Relaxed point defects in WCu2Te4 (I-43m)

Each is one defect in a periodic cell, named by the atoms that it adds and removes. Nearby atoms may have rearranged, and its site needn't be the most stable one. Unless it was free, the lattice is the bulk crystal's, which may come from another functional.

One Cu vacancy (Cu17Te36W9), relaxed in r2SCAN:
62
Lattice="0 -11.6947 0 0 0 11.6947 -17.542 17.542 -17.542" pbc="T T T"
Te -16.03 10.258 -13.166
Te -16.081 16.076 -13.231
W -17.526 5.847 -11.695
Cu -14.618 5.847 -11.695
W -11.711 5.847 -11.695
Te -13.155 4.311 -10.229
Te -16.081 7.313 -10.159
Te -10.258 7.393 -10.248
Te -16.03 13.131 -10.224
Cu -11.696 5.852 -8.768
Te -10.18 -1.466 -7.4
Te -10.138 4.406 -7.314
Te -13.207 7.318 -7.284
Te -16.101 10.241 -7.256
Te -13.136 13.103 -7.301
Cu -11.646 2.912 -5.854
W -11.624 0 -5.847
Cu -8.73 0 -5.847
W -11.672 5.847 -5.847
Cu -11.646 8.782 -5.84
Te -7.268 -1.545 -4.403
Te -13.207 4.376 -4.411
Te -10.138 7.289 -4.381
Te -13.136 10.286 -4.394
Te -16.101 13.148 -4.439
Te -10.18 1.466 -4.295
Cu -5.831 -0.006 -2.923
Cu -11.696 5.843 -2.927
Te -1.515 -4.295 -1.466
Te -7.386 1.442 -1.464
Te -4.427 4.403 -1.545
Te -7.328 7.31 -1.533
Te -13.155 7.383 -1.466
Te -4.309 -1.464 -1.442
Te -10.258 4.302 -1.446
Cu -2.965 -5.847 0
W -0.07 -5.847 0
Cu -5.864 -2.923 0.006
W -5.847 0 0
Cu -5.864 2.923 -0.006
Cu -8.794 5.847 0
W -5.879 5.847 0
Te -4.309 1.464 1.442
Te -1.515 -7.4 1.466
Te -4.427 -4.403 1.545
Te -7.386 -1.442 1.464
Te -7.328 4.385 1.533
Cu -0.049 -5.84 2.912
Cu -5.831 0.006 2.923
Te -1.436 -10.248 4.302
Te -1.557 -4.381 4.406
Te -4.367 -1.533 4.385
Te -7.268 1.545 4.403
Cu 0.001 -8.768 5.843
W -0.023 -5.847 5.847
W -5.816 0 5.847
Cu -2.901 0 5.847
Cu 0.001 -2.927 5.852
Te -1.557 -7.314 7.289
Te -4.367 1.533 7.31
Te -1.436 -1.446 7.393
Cu -0.049 -5.854 8.782
